Relaxed crystal structures

KMgAs (P4/nmm), relaxed in optB86b-vdW:
{"group": "P4/nmm", "origin": 2, "cell": {"a": 4.532, "c": 7.728}, "sites": [["K", "2c", 0.25, 0.25, 0.6411], ["Mg", "2a", 0.75, 0.25, 0], ["As", "2c", 0.25, 0.25, 0.1943]]}

CsMgAs (P4/nmm), relaxed in optB86b-vdW:
{"group": "P4/nmm", "origin": 2, "cell": {"a": 4.614, "c": 8.523}, "sites": [["Cs", "2c", 0.25, 0.25, 0.6415], ["Mg", "2a", 0.75, 0.25, 0], ["As", "2c", 0.25, 0.25, 0.1718]]}

Cs2LiAlAs2 (P-4m2), relaxed in optB86b-vdW:
{"group": "P-4m2", "cell": {"a": 4.375, "c": 8.733}, "sites": [["Li", "1a", 0, 0, 0], ["Al", "1b", 0.5, 0.5, 0], ["As", "2g", 0, 0.5, 0.1627], ["Cs", "2g", 0, 0.5, 0.6487]]}

Cs2LiAlAs2 (Ibam), relaxed in optB86b-vdW:
{"group": "Ibam", "cell": {"a": 6.471, "b": 16.566, "c": 6.384}, "sites": [["Cs", "8j", 0.2269, 0.1744, 0], ["Li", "4a", 0, 0, 0.25], ["Al", "4b", 0.5, 0, 0.25], ["As", "8j", 0.2224, 0.419, 0]]}

Cs2MgBeAs2 (Ibam), relaxed in optB86b-vdW:
{"group": "Ibam", "cell": {"a": 6.181, "b": 17.202, "c": 6.188}, "sites": [["Cs", "8j", 0.2413, 0.1749, 0], ["Mg", "4a", 0, 0, 0.25], ["Be", "4b", 0.5, 0, 0.25], ["As", "8j", 0.2172, 0.4231, 0]]}

Cs2LiMgAsSe (C2/m), relaxed in optB86b-vdW:
{"group": "I2/m", "cell": {"a": 6.58, "b": 6.599, "c": 16.405, "beta": 90.33}, "sites": [["Cs", "4i", 0.2332, 0, 0.1752], ["Cs", "4i", 0.2677, 0, 0.6782], ["Li", "4g", 0, 0.269, 0], ["Mg", "4h", 0.5, 0.265, 0], ["As", "4i", 0.2399, 0, 0.4118], ["Se", "4i", 0.2599, 0, 0.9173]]}

Cs4Li3TaAs4 (I-42m), relaxed in optB86b-vdW:
{"group": "I-42m", "cell": {"a": 6.487, "c": 16.531}, "sites": [["Ta", "2a", 0, 0, 0], ["Li", "2b", 0, 0, 0.5], ["Li", "4c", 0, 0.5, 0], ["As", "8i", 0.2277, 0.2277, 0.0828], ["Cs", "8i", 0.2739, 0.2739, 0.8228]]}

Cs4Li2MgHfAs4 (I-42m), relaxed in optB86b-vdW:
{"group": "I-42m", "cell": {"a": 6.47, "c": 16.97}, "sites": [["Hf", "2a", 0, 0, 0], ["Mg", "2b", 0, 0, 0.5], ["Li", "4c", 0, 0.5, 0], ["As", "8i", 0.2398, 0.2398, 0.0835], ["Cs", "8i", 0.2636, 0.2636, 0.8206]]}

Cs3Li2SiAs3 (C2/m), relaxed in optB86b-vdW:
{"group": "C2/m", "cell": {"a": 6.466, "b": 19.228, "c": 8.227, "beta": 89.51}, "sites": [["Si", "4g", 0, 0.0882, 0], ["Li", "4g", 0, 0.2535, 0], ["Li", "4g", 0, 0.4191, 0], ["As", "4i", 0.2048, 0, 0.149], ["As", "8j", 0.7729, 0.1593, 0.1597], ["Cs", "4i", 0.7344, 0, 0.355], ["Cs", "8j", 0.2628, 0.1679, 0.3411]]}

Cs2LiGaAs2 (Ibam), relaxed in optB86b-vdW:
{"group": "Ibam", "cell": {"a": 6.499, "b": 16.452, "c": 6.466}, "sites": [["Cs", "8j", 0.2318, 0.1723, 0], ["Li", "4a", 0, 0, 0.25], ["Ga", "4b", 0.5, 0, 0.25], ["As", "8j", 0.224, 0.418, 0]]}

Cs2LiAlAs2 (Cmce), relaxed in optB86b-vdW:
{"group": "Cmce", "cell": {"a": 12.585, "b": 16.937, "c": 6.356}, "sites": [["Al", "8d", 0.1304, 0, 0], ["Li", "8d", 0.3807, 0, 0], ["As", "8f", 0, 0.0825, 0.2093], ["As", "8e", 0.25, 0.9197, 0.25], ["Cs", "8f", 0, 0.8242, 0.2862], ["Cs", "8e", 0.25, 0.1753, 0.25]]}

Cs2LiAlAs2 (Pmma), relaxed in optB86b-vdW:
{"group": "Pmma", "cell": {"a": 11.632, "b": 4.275, "c": 7.608}, "sites": [["Cs", "2a", 0, 0, 0], ["Cs", "2d", 0, 0.5, 0.5], ["Al", "2e", 0.25, 0, 0.3502], ["As", "2e", 0.25, 0, 0.6602], ["As", "2f", 0.25, 0.5, 0.171], ["Li", "2f", 0.25, 0.5, 0.8229]]}
